Relaxed structures from a DFT study of H at the coincidence interface of Ir(111) with N-terminated TiN(111)

They can include metastable forms and reference structures, such as a clean host or a free molecule. Learned potentials proposed many of the starting structures, and made any amorphous part.

A slab (HIr93N52Ti39), relaxed in r2SCAN with the first 42 atoms held:
185
Lattice="10.8748 0 0 -5.4374 9.4178 0 0 0 32.82" pbc="T T F"
Ti 7.55 0.943 12.436
Ti 2.505 2.425 12.401
Ti 5.468 3.04 12.425
Ti 3.389 5.272 12.439
Ti 1.255 7.512 12.445
Ti 4.16 8.182 12.442
Ti -3.866 8.955 12.449
Ti 4.538 0.226 12.466
Ti -0.409 1.743 12.467
Ti 8.428 3.881 12.514
Ti 0.479 4.67 12.451
Ti 6.262 5.952 12.511
Ti -1.74 6.808 12.533
N 2.851 0.74 13.329
N 0.884 2.955 13.33
N 3.794 3.553 13.324
N 10.812 0.065 13.394
N 5.825 1.366 13.387
N 6.695 4.219 13.409
N -1.159 5.136 13.415
N 1.765 5.807 13.392
N 4.616 6.474 13.442
N -3.465 7.292 13.416
N -0.461 7.974 13.44
N 8.801 2.199 13.454
N 2.506 8.688 13.609
Ir -0.15 0.739 15.307
Ir 2.589 0.84 15.314
Ir 7.947 0.832 15.347
Ir 5.299 0.951 15.302
Ir -1.645 3.09 15.284
Ir 1.109 3.146 15.314
Ir 3.842 3.274 15.309
Ir 6.533 3.368 15.304
Ir -0.319 5.431 15.304
Ir 2.393 5.567 15.305
Ir 5.172 5.687 15.282
Ir -4.112 7.881 15.308
Ir -1.414 7.909 15.284
Ir 1.184 7.924 15.351
Ir 3.858 7.929 15.352
Ir -2.922 5.562 15.462
N 2.925 0.716 6.504
N 5.857 1.442 6.509
N 8.781 2.174 6.516
N 0.832 2.898 6.504
N 3.768 3.619 6.501
N 6.696 4.344 6.516
N -1.258 5.071 6.519
N 1.671 5.795 6.51
N 4.605 6.518 6.514
N -3.348 7.238 6.519
N -0.422 7.961 6.517
N 2.509 8.69 6.512
N 5.434 9.413 6.512
Ti 1.253 1.207 7.239
Ti 4.18 1.926 7.235
Ti 2.093 4.101 7.236
Ti 5.021 4.828 7.249
Ti 2.932 7 7.25
Ti 9.198 0.483 7.252
Ti 7.104 2.654 7.256
Ti -0.841 3.379 7.256
Ti -2.928 5.551 7.268
Ti 0.001 6.269 7.261
Ti 5.859 7.729 7.259
Ti -2.091 8.445 7.256
Ti 0.834 9.168 7.252
N 4.594 0.233 8.787
N 7.529 0.961 8.792
N -0.42 1.693 8.787
N 2.508 2.411 8.778
N 5.444 3.137 8.788
N 8.366 3.868 8.808
N 0.41 4.591 8.793
N 3.35 5.306 8.783
N 6.28 6.03 8.807
N -1.681 6.755 8.812
N 1.252 7.483 8.794
N 4.181 8.206 8.792
N -3.767 8.923 8.794
Ti 10.839 0.026 9.909
Ti 2.919 0.706 9.874
Ti 5.848 1.399 9.902
Ti 8.75 2.167 9.927
Ti 0.819 2.911 9.877
Ti 3.782 3.62 9.864
Ti 6.695 4.334 9.918
Ti -1.253 5.077 9.928
Ti 1.712 5.805 9.905
Ti 4.616 6.544 9.922
Ti -3.357 7.244 9.926
Ti -0.401 7.939 9.931
Ti 2.511 8.686 9.914
N 9.194 0.479 11.139
N 1.239 1.211 11.084
N 4.182 1.914 11.078
N 7.116 2.635 11.124
N -0.839 3.384 11.118
N 2.102 4.109 11.08
N 5.027 4.821 11.108
N 0.012 6.288 11.13
N 2.932 7.006 11.136
N 5.836 7.729 11.127
N -2.101 8.445 11.119
N 0.84 9.166 11.138
N -2.93 5.551 11.16
Ir 1.195 0.067 17.503
Ir 3.901 0.08 17.518
Ir 6.59 0.083 17.528
Ir 9.326 0.066 17.527
Ir -0.205 2.394 17.505
Ir 2.515 2.421 17.496
Ir 7.92 2.41 17.5
Ir 5.213 2.458 17.504
Ir -1.572 4.728 17.542
Ir 1.134 4.746 17.503
Ir 3.849 4.791 17.508
Ir 6.551 4.805 17.54
Ir -2.877 7.149 17.547
Ir -0.176 7.114 17.514
Ir 2.507 7.118 17.531
Ir 5.238 7.162 17.501
Ir 1.154 1.637 19.727
Ir 3.871 1.645 19.741
Ir 6.592 1.645 19.716
Ir 9.309 1.633 19.724
Ir -0.211 3.987 19.728
Ir 2.507 3.987 19.735
Ir 5.233 3.997 19.743
Ir 7.949 3.989 19.732
Ir -1.568 6.344 19.748
Ir 1.158 6.338 19.734
Ir 6.589 6.349 19.733
Ir 3.871 6.353 19.734
Ir -2.921 8.695 19.742
Ir -0.19 8.707 19.742
Ir 2.518 8.699 19.722
Ir 5.238 8.701 19.715
Ir -0.21 0.853 21.952
Ir 2.512 0.862 21.965
Ir 5.241 0.852 21.957
Ir 7.955 0.852 21.956
Ir -1.57 3.203 21.959
Ir 1.163 3.205 21.955
Ir 3.879 3.202 21.962
Ir 6.581 3.211 21.955
Ir -0.201 5.55 21.962
Ir -2.924 5.561 21.962
Ir 2.515 5.568 21.967
Ir 5.234 5.555 21.961
Ir -4.282 7.92 21.954
Ir -1.566 7.912 21.977
Ir 1.164 7.919 21.962
Ir 3.878 7.907 21.954
Ir 3.886 0.074 24.145
Ir 1.174 4.784 24.146
Ir -2.93 7.133 24.139
Ir -0.193 7.141 24.14
Ir 1.131 0.07 24.155
Ir 6.605 0.079 24.157
Ir 9.311 0.07 24.177
Ir -0.239 2.407 24.184
Ir 2.52 2.429 24.162
Ir 7.949 2.422 24.184
Ir 5.222 2.468 24.195
Ir -1.581 4.76 24.155
Ir 3.875 4.779 24.197
Ir 6.535 4.776 24.196
Ir 2.549 7.108 24.194
Ir 5.2 7.096 24.2
Ir 1.16 1.622 26.343
Ir 3.846 1.611 26.305
Ir 6.612 1.663 26.284
Ir 2.384 3.924 26.293
Ir -0.228 4.04 26.301
Ir 7.921 3.962 26.289
Ir -1.554 6.347 26.324
Ir 1.111 6.343 26.302
Ir 6.703 6.418 26.29
Ir -2.894 8.707 26.326
Ir -0.174 8.723 26.329
Ir 2.532 8.696 26.284
Ir 5.21 8.693 26.303
H -0.083 0.795 27.287
